Relaxed structures: Co4Si5

In Co4Si5, one Co atom in 16 (site 2 of 4) was replaced by Mn or Ir. All runs used one cell of 36 atoms, in which the atoms and the lattice relaxed.

Co4Si5 (P21/m), relaxed in r2SCAN:
{"group": "P2_1/m", "cell": {"a": 5.532, "b": 3.377, "c": 11.609, "beta": 100.37}, "sites": [["Co", "2e", 0.1049, 0.75, 0.2741], ["Co", "2e", 0.2062, 0.75, 0.0526], ["Co", "2e", 0.2771, 0.75, 0.7247], ["Co", "2e", 0.3029, 0.75, 0.4981], ["Si", "2e", 0.0149, 0.75, 0.859], ["Si", "2e", 0.1104, 0.25, 0.5778], ["Si", "2e", 0.3537, 0.25, 0.3667], ["Si", "2e", 0.4712, 0.75, 0.2283], ["Si", "2e", 0.4837, 0.75, 0.9203]]}

Co4Si5 (P21/m), relaxed in PBEsol:
{"group": "P2_1/m", "cell": {"a": 5.484, "b": 3.392, "c": 11.585, "beta": 100.41}, "sites": [["Co", "2e", 0.1024, 0.75, 0.2737], ["Co", "2e", 0.2053, 0.75, 0.0525], ["Co", "2e", 0.2754, 0.75, 0.7238], ["Co", "2e", 0.3044, 0.75, 0.4975], ["Si", "2e", 0.0121, 0.75, 0.8591], ["Si", "2e", 0.1142, 0.25, 0.5782], ["Si", "2e", 0.3491, 0.25, 0.3669], ["Si", "2e", 0.4731, 0.75, 0.2289], ["Si", "2e", 0.4863, 0.75, 0.9204]]}

Co4Si5 (P21/m), relaxed in HSE06:
{"group": "P2_1/m", "cell": {"a": 5.527, "b": 3.328, "c": 11.612, "beta": 100.5}, "sites": [["Co", "2e", 0.1059, 0.75, 0.2746], ["Co", "2e", 0.204, 0.75, 0.0523], ["Co", "2e", 0.2761, 0.75, 0.7255], ["Co", "2e", 0.3028, 0.75, 0.4989], ["Si", "2e", 0.0167, 0.75, 0.8588], ["Si", "2e", 0.1086, 0.25, 0.5781], ["Si", "2e", 0.3543, 0.25, 0.3677], ["Si", "2e", 0.4686, 0.75, 0.2281], ["Si", "2e", 0.4841, 0.75, 0.9203]]}

Mn substituting for Co (site 2 of 4) in Co4Si5 (P21/m), 1 in 16, spin-polarized, relaxed in r2SCAN:
36
Lattice="-5.5735 3.3396 -0.018 -5.5735 -3.3396 -0.018 3.4238 0 11.5266" pbc="T T T"
Mn -4.611 -0.835 0.565
Co -4.505 2.505 0.595
Si -2.844 0.816 0.916
Si -8.417 0.854 0.898
Si -5.985 -2.527 1.62
Si -5.985 0.857 1.62
Si -3.474 -0.835 2.589
Si -3.424 2.505 2.622
Co -5.585 -0.835 3.162
Co -2.134 0.813 3.18
Co -7.707 0.857 3.162
Co -5.559 2.505 3.151
Si -4.368 -2.495 4.21
Si -4.368 0.825 4.21
Si -7.088 -0.835 4.843
Si -1.501 -0.835 4.853
Co -4.958 -0.835 5.735
Co -4.954 2.505 5.708
Co -2.763 -2.493 5.77
Co -2.763 0.823 5.77
Si -6.21 0.834 6.637
Si -0.637 0.835 6.655
Si -3.346 -0.835 7.296
Si -3.358 2.505 7.264
Co -2.15 -2.522 8.338
Co -5.568 -0.835 8.34
Co -0.02 -0.835 8.306
Co -2.15 0.853 8.338
Si -4.27 -2.521 8.883
Si -4.27 0.851 8.883
Si -1.77 -0.835 9.862
Si -1.723 2.505 9.884
Si -4.812 -0.835 10.592
Si 0.652 -0.835 10.575
Co -3.195 -2.569 10.899
Co -3.195 0.899 10.899

Mn substituting for Co (site 2 of 4) in Co4Si5 (P21/m), 1 in 16, spin-polarized, relaxed in PBEsol:
36
Lattice="-5.531 3.3387 -0.0121 -5.531 -3.3387 -0.0121 3.3855 0 11.519" pbc="T T T"
Mn -4.568 -0.835 0.57
Co -4.473 2.504 0.593
Si -2.837 0.809 0.918
Si -8.368 0.86 0.906
Si -5.922 -2.517 1.619
Si -5.922 0.847 1.619
Si -3.45 -0.835 2.593
Si -3.393 2.504 2.624
Co -5.53 2.504 3.15
Co -5.562 -0.835 3.164
Co -2.113 0.81 3.187
Co -7.644 0.86 3.175
Si -4.36 -2.495 4.217
Si -4.36 0.826 4.217
Si -7.058 -0.835 4.84
Si -1.509 -0.835 4.845
Co -4.919 -0.835 5.732
Co -4.912 2.504 5.707
Co -2.756 -2.493 5.777
Co -2.756 0.824 5.777
Si -6.154 0.834 6.649
Si -0.623 0.836 6.661
Si -3.311 -0.835 7.291
Si -3.315 2.504 7.264
Co -2.129 -2.515 8.342
Co -5.542 -0.835 8.334
Co -0.041 -0.835 8.295
Co -2.129 0.846 8.342
Si -4.252 -2.523 8.882
Si -4.252 0.854 8.882
Si -1.783 -0.835 9.879
Si -1.73 2.504 9.879
Si -4.769 -0.835 10.596
Si 0.628 -0.835 10.573
Co -3.181 -2.578 10.902
Co -3.181 0.909 10.902

Ir substituting for Co (site 2 of 4) in Co4Si5 (P21/m), 1 in 16, relaxed in r2SCAN:
36
Lattice="-5.5586 3.3902 -0.0211 -5.5586 -3.3902 -0.0211 3.4213 0 11.4838" pbc="T T T"
Ir -4.555 -0.848 0.568
Co -4.521 2.543 0.593
Si -8.393 0.819 0.897
Si -2.835 0.877 0.918
Si -5.982 -2.573 1.62
Si -5.982 0.878 1.62
Si -3.449 2.543 2.613
Si -3.383 -0.848 2.69
Co -7.689 0.817 3.146
Co -5.569 2.543 3.13
Co -5.546 -0.848 3.165
Co -2.13 0.878 3.167
Si -4.381 -2.545 4.207
Si -4.381 0.85 4.207
Si -7.071 -0.848 4.838
Si -1.511 -0.848 4.845
Co -2.752 -2.534 5.746
Co -4.939 -0.848 5.709
Co -2.752 0.839 5.746
Co -4.944 2.543 5.685
Si -6.179 0.844 6.6
Si -0.62 0.851 6.621
Si -3.337 2.543 7.225
Si -3.306 -0.848 7.254
Co -2.137 -2.58 8.304
Co -5.557 -0.848 8.294
Co 0.002 -0.848 8.273
Co -2.137 0.885 8.304
Si -4.267 -2.543 8.821
Si -4.267 0.848 8.821
Si -1.764 -0.848 9.741
Si -1.737 2.543 9.85
Si -4.832 -0.848 10.53
Si 0.764 -0.848 10.507
Co -3.193 -2.555 10.848
Co -3.193 0.86 10.848

Ir substituting for Co (site 2 of 4) in Co4Si5 (P21/m), 1 in 16, relaxed in PBEsol:
36
Lattice="-5.5118 3.4023 -0.0152 -5.5118 -3.4023 -0.0152 3.3804 0 11.4583" pbc="T T T"
Ir -4.52 -0.851 0.569
Co -4.489 2.552 0.596
Si -8.331 0.819 0.905
Si -2.819 0.882 0.92
Si -5.918 -2.587 1.623
Si -5.918 0.886 1.623
Si -3.415 2.552 2.621
Si -3.349 -0.851 2.694
Co -5.539 2.552 3.129
Co -5.516 -0.851 3.154
Co -7.619 0.821 3.159
Co -2.107 0.88 3.175
Si -4.375 -2.554 4.206
Si -4.375 0.853 4.206
Si -7.034 -0.851 4.828
Si -1.523 -0.851 4.834
Co -2.744 -2.545 5.744
Co -4.893 -0.851 5.694
Co -2.744 0.844 5.744
Co -4.901 2.552 5.674
Si -6.114 0.846 6.601
Si -0.603 0.855 6.616
Si -3.261 -0.851 7.239
Si -3.293 2.552 7.213
Co -0.017 -0.851 8.246
Co -2.116 -2.588 8.293
Co -5.529 -0.851 8.274
Co -2.116 0.887 8.293
Si -4.249 -2.551 8.802
Si -4.249 0.85 8.802
Si -1.778 -0.851 9.724
Si -1.752 2.552 9.836
Si -4.793 -0.851 10.513
Si 0.759 -0.851 10.486
Co -3.17 -2.56 10.832
Co -3.17 0.858 10.832

Ir substituting for Co (site 2 of 4) in Co4Si5 (P21/m), 1 in 16, relaxed in HSE06:
36
Lattice="-5.5515 3.3426 -0.0164 -5.5515 -3.3426 -0.0164 3.4072 0 11.4823" pbc="T T T"
Ir -4.569 -0.836 0.568
Co -4.523 2.507 0.593
Si -8.384 0.807 0.905
Si -2.832 0.864 0.922
Si -5.98 -2.542 1.629
Si -5.98 0.87 1.629
Si -3.455 2.507 2.616
Si -3.394 -0.836 2.692
Co -7.67 0.806 3.144
Co -5.557 2.507 3.141
Co -5.536 -0.836 3.178
Co -2.119 0.865 3.161
Si -4.38 -2.508 4.224
Si -4.38 0.837 4.224
Si -7.059 -0.836 4.845
Si -1.502 -0.836 4.842
Co -2.754 -2.496 5.741
Co -4.941 -0.836 5.725
Co -2.754 0.824 5.741
Co -4.941 2.507 5.696
Si -6.186 0.834 6.608
Si -0.635 0.838 6.624
Si -3.31 -0.836 7.247
Si -3.339 2.507 7.216
Co -2.146 -2.541 8.301
Co -5.563 -0.836 8.309
Co -0.016 -0.836 8.279
Co -2.146 0.87 8.301
Si -4.257 -2.509 8.826
Si -4.257 0.838 8.826
Si -1.764 -0.836 9.743
Si -1.73 2.507 9.844
Si -4.826 -0.836 10.537
Si 0.741 -0.836 10.505
Co -3.191 -2.537 10.855
Co -3.191 0.866 10.855
